Relaxed surfaces of Al2WN4 (I-42d)

Miller indices refer to the conventional cell with roughly a = 6.9 Å, c = 6.9 Å. A slab's termination, or an adsorbate's site, needn't be the most stable one. Unless it was free, the lattice is the bulk crystal's, which may come from another functional.

A (101) slab (24 Al, 48 N and 12 W atoms), relaxed in r2SCAN with the first 34 atoms held:
84
Lattice="6.0039 0 0 2.0987 11.3549 0 0 0 29.3991" pbc="T T F"
Al 2.185 4.867 11.64
Al 6.237 10.544 11.64
Al 5.187 3.786 12.256
Al 3.235 9.463 12.256
Al 1.182 1.299 12.873
Al 5.233 6.976 12.873
N 5.562 2.192 13.196
N 3.61 7.869 13.196
N 2.075 5.211 13.486
N 5.077 5.2 13.492
N 3.125 10.877 13.492
N 6.126 10.888 13.486
N 2.592 2.18 13.766
N 6.644 7.858 13.766
W 4.197 1.289 14.089
W 2.245 6.966 14.089
Al 2.231 3.773 14.7
Al 6.283 9.45 14.7
W 5.247 4.824 15.31
W 3.294 10.502 15.31
N 6.612 3.596 15.633
N 4.659 9.274 15.633
N 4.607 1.251 15.907
N 3.642 4.093 15.913
N 2.655 6.928 15.907
N 7.693 9.77 15.913
N 1.606 0.731 16.203
N 5.657 6.409 16.203
Al 6.237 1.976 16.526
Al 4.284 7.653 16.526
Al 3.235 0.895 17.143
Al 1.282 6.573 17.143
Al 3.281 4.085 17.759
Al 7.332 9.763 17.759
N 1.845 5.062 8.103
N 5.392 10.405 8.154
Al 2.265 6.826 8.262
Al 3.332 4.053 8.388
Al 7.036 9.879 8.472
N 3.762 7.881 8.573
N 3.009 2.347 8.723
N 6.03 2.548 8.687
N 6.981 8.039 8.742
N 4.732 5.125 8.796
N 2.557 10.765 8.766
W 6.355 4.205 9.131
W 4.08 9.695 9.113
Al 6.169 1.016 9.739
Al 4.335 6.619 9.828
W 3.161 2 10.461
N 2.563 6.466 10.646
W 7.182 7.723 10.567
N 4.546 0.722 10.668
N 4.604 9.752 10.948
N 1.526 1.263 11.033
N 6.58 4.19 11
N 5.598 6.949 11.098
N 3.574 3.662 11.315
N 7.616 9.332 11.351
N 1.674 5.008 18.07
N 5.747 10.667 18.064
N 6.033 2.328 18.311
N 4.183 7.953 18.35
N 3.056 2.293 18.429
N 7.233 8.02 18.397
N 4.607 5.006 18.694
W 4.355 9.709 18.836
N 2.699 10.619 18.797
W 6.243 4.109 18.915
Al 6.118 1.079 19.6
Al 4.377 6.562 19.681
W 3.055 1.889 20.279
W 7.409 7.712 20.258
N 4.566 0.774 20.604
N 6.605 4.063 20.65
N 2.775 6.464 20.651
N 5.896 6.959 20.686
N 4.657 9.65 20.682
N 1.491 0.916 20.85
Al 2.229 4.757 20.947
Al 6.24 10.447 21.012
Al 3.085 10.502 21.051
N 3.34 3.383 21.179
N 7.65 9.395 21.291

A (110) slab (12 Al, 24 N and 6 W atoms), relaxed in r2SCAN:
42
Lattice="6.0039 0 0 -2.0987 5.6251 0 0 0 29.5228" pbc="T T F"
N 0.882 4.13 7.431
N 2.277 1.271 7.492
Al 1.264 2.555 8.114
W 0.834 5.569 8.49
N 4.67 0.276 9.338
Al 3.899 4.713 9.573
N 0.619 2.472 9.886
N -0.443 5.277 9.902
N 3.527 2.981 10.052
Al 4.957 1.781 10.369
W 1.966 2.798 11.09
Al -0.036 5.278 11.687
N 1.593 4.383 11.997
N 2.158 1.417 12.327
N 5.119 1.438 12.257
N -1.444 4.386 12.585
Al 2.944 5.299 12.926
W -1.041 2.815 13.506
Al 1.983 1.767 14.16
N 0.563 2.979 14.441
N 3.608 2.504 14.755
N 2.558 5.316 14.768
N 1.613 0.167 15.081
Al 0.934 4.579 15.363
W 0.008 0.003 16.017
Al 3.993 2.487 16.596
N -0.394 1.574 16.938
N 1.108 4.229 17.196
N 4.07 4.25 17.266
N 2.642 1.571 17.526
Al 1.014 2.466 17.836
W 0.917 5.611 18.433
Al 3.908 4.594 19.154
N 4.577 0.168 19.471
N 0.607 2.464 19.621
N -0.431 5.285 19.636
Al 4.948 1.901 19.95
N 3.621 3.089 20.185
W 1.884 2.756 21.033
Al 0.215 5.368 21.409
N 1.228 4.084 22.031
N 1.932 1.317 22.091

A (101) slab (12 Al, 24 N and 6 W atoms), relaxed in r2SCAN with the first 16 atoms held:
42
Lattice="6.0039 0 0 1.9526 5.6775 0 0 0 28.7827" pbc="T T F"
Al 2.112 3.649 11.64
Al 2.158 0.459 12.256
Al 5.16 1.54 12.873
N 3.787 0.295 13.196
N 0.785 0.815 13.492
N 1.751 3.657 13.486
N 4.785 3.16 13.766
W 6.15 4.388 14.089
Al 3.162 3.337 14.7
W 1.196 0.853 15.31
N 2.801 1.744 15.633
N 3.318 4.775 15.913
N 6.32 4.764 15.907
N 5.835 1.756 16.203
Al 4.211 0.863 16.526
Al 6.209 3.35 17.143
Al 6.207 4.289 7.752
N 1.79 3.21 8.174
Al 3.144 4.362 8.404
N 3.674 0.569 8.601
N 4.748 3.556 8.671
N 0.712 0.392 8.782
W 2.172 1.541 9.092
Al 5.119 0.528 9.801
W 5.129 3.644 10.502
N 6.755 4.545 10.682
N 2.272 1.876 10.924
N 5.291 1.887 11.049
N 3.711 4.563 11.276
Al 3.211 4.421 17.777
N 1.831 3.193 18.042
N 4.845 3.753 18.328
N 3.881 0.873 18.369
N 0.868 0.338 18.668
W 2.239 1.586 18.958
Al 5.277 0.606 19.645
W 5.286 3.786 20.2
N 6.853 4.779 20.643
N 2.364 1.985 20.71
N 5.597 2.083 20.689
Al 2.257 3.752 21.05
N 3.9 4.41 21.171

A (112) slab (32 Al, 64 N and 16 W atoms), relaxed in r2SCAN with the first 44 atoms held:
112
Lattice="9.8637 0 0 0 12.0077 0 0 0 25.9902" pbc="T T F"
N 6.158 0.442 11.248
Al 8.009 0.817 11.221
N 1.239 3.444 11.248
Al 9.253 3.818 11.221
N 6.158 6.446 11.248
Al 8.009 6.82 11.221
N 1.239 9.447 11.248
Al 9.253 9.822 11.221
W 4.932 1.806 11.576
W 2.466 4.808 11.576
W 4.932 7.81 11.576
W 2.466 10.812 11.576
N 1.532 0.41 11.737
N 5.866 3.412 11.737
N 1.532 6.413 11.737
N 5.866 9.415 11.737
N 8.624 0.927 12.995
N 8.637 3.929 12.995
N 8.624 6.931 12.995
N 8.637 9.932 12.995
N 3.998 1.396 13.136
N 3.4 4.398 13.136
N 3.998 7.4 13.136
N 3.4 10.402 13.136
Al 0.611 0.771 13.337
Al 6.787 3.773 13.337
Al 0.611 6.775 13.337
Al 6.787 9.776 13.337
Al 3.077 2.769 14.034
Al 4.321 5.771 14.034
Al 3.077 8.773 14.034
Al 4.321 11.775 14.034
N 1.227 2.394 14.06
N 6.171 5.396 14.06
N 1.227 8.398 14.06
N 6.171 11.4 14.06
W 7.398 0.757 14.388
W 0 3.759 14.388
W 7.398 6.761 14.388
W 0 9.763 14.388
N 6.464 2.362 14.55
N 0.934 5.364 14.55
N 6.464 8.366 14.55
N 0.934 11.368 14.55
N 3.168 9.184 7.648
N 3.059 3.152 7.702
Al 6.663 11.92 7.682
N 7.883 1.256 7.827
N 9.255 3.964 7.814
N 4.885 0.159 7.862
N 4.579 6.233 7.868
N 7.736 7.047 7.928
N 7.818 10.496 7.889
Al 6.317 5.855 7.956
Al 1.452 9.189 8.002
N 0.662 10.79 8
Al 1.232 3.248 8.078
Al 3.927 1.703 8.341
Al 3.398 4.868 8.38
Al 4.105 10.551 8.353
Al 4.194 7.909 8.471
W 9.502 0.055 8.648
W 7.933 2.993 8.628
N 1.492 5.136 8.569
W 9.778 6.02 8.712
W 7.42 8.833 8.657
N 6.458 4.194 8.82
N 0.865 1.546 8.885
N 0.733 7.718 8.87
N 5.617 9.238 8.891
N 3.707 1.836 10.2
N 3.668 10.927 10.183
N 3.742 4.845 10.257
N 9.015 5.507 10.325
N 3.622 7.851 10.284
N 8.208 8.559 10.341
N 8.983 11.507 10.344
N 8.341 2.487 10.369
Al 1.807 1.787 10.511
Al 5.576 4.751 10.497
Al 1.783 7.794 10.54
Al 5.439 10.793 10.673
N 3.714 2.869 15.764
N 3.655 5.88 15.757
N 3.724 8.884 15.764
N 3.652 11.886 15.759
N 8.905 3.337 15.911
N 8.301 0.361 16.017
N 8.291 6.338 16.025
N 8.932 9.351 15.997
Al 5.516 2.67 16.203
Al 1.854 5.663 16.21
Al 5.515 8.65 16.236
Al 1.842 11.699 16.224
Al 9.436 7.664 16.543
Al 7.787 10.687 16.532
Al 9.319 1.746 16.802
Al 7.905 4.645 16.778
N 6.128 4.266 16.942
N 1.208 1.265 17.001
N 1.234 7.236 17.033
N 6.135 10.233 17.029
W 2.494 2.666 17.133
W 4.856 5.652 17.138
W 2.496 8.686 17.129
W 4.861 11.678 17.134
N 5.723 1.188 17.291
N 1.635 4.186 17.294
N 5.715 7.173 17.321
N 1.636 10.204 17.291
N 8.708 2.628 18.574
N 8.435 3.752 18.608

A (211) slab (16 Al, 32 N and 8 W atoms), relaxed in r2SCAN with the first 22 atoms held:
56
Lattice="6.0039 0 0 -0.1461 9.7733 0 0 0 26.0833" pbc="T T F"
Al 1.063 1.333 11.277
W 4.051 2.549 11.274
N 3.641 4.368 11.293
N 0.556 9.261 11.289
Al 5.014 5.607 11.635
Al 1.966 8.051 11.622
N 0.639 4.669 11.809
N 3.59 8.986 11.789
N 1.219 1.972 13.047
N 4.221 1.965 13.036
N 4.639 6.564 13.219
N 1.605 7.134 13.225
Al 4.111 0.123 13.4
W 1.049 3.794 13.403
N 2.654 4.404 14.128
Al 3.016 6.25 14.116
W 0 7.466 14.113
N 5.594 9.285 14.132
Al 1.109 0.751 14.474
Al 4.065 3.194 14.461
N 5.688 4.129 14.628
N 2.592 9.586 14.648
N 3.272 2.313 7.423
N 3.288 6.217 7.506
N 0.424 6.796 7.65
W 3.202 4.052 7.827
Al 0.332 0.388 8.183
N 1.792 9.293 8.176
W 1.949 7.338 8.309
Al 4.923 6.203 8.446
Al 3.192 0.832 8.621
N 4.874 4.309 8.576
Al 0.234 3.124 8.919
N 4.611 9.536 8.898
N 1.798 4.117 9.035
N 5.021 6.845 10.23
N 2.048 6.895 10.156
N 2.71 1.627 10.354
N 5.686 2.2 10.42
Al 2.027 5.089 10.622
W 4.939 8.656 10.556
N 0.294 6.804 15.752
N 3.134 6.87 15.831
N 0.755 1.57 16.126
N 3.855 2.277 16.094
W 2.798 8.629 16.304
Al 0.172 5.046 16.368
Al 5.099 1.039 16.648
W 2.172 2.549 17.007
N 1.792 4.475 17.14
N 4.46 9.114 17.149
Al 3.218 5.609 17.164
Al 5.694 7.681 17.296
N 1.395 8.5 17.43
N 4.96 5.835 17.605
N 2.363 1.89 18.573
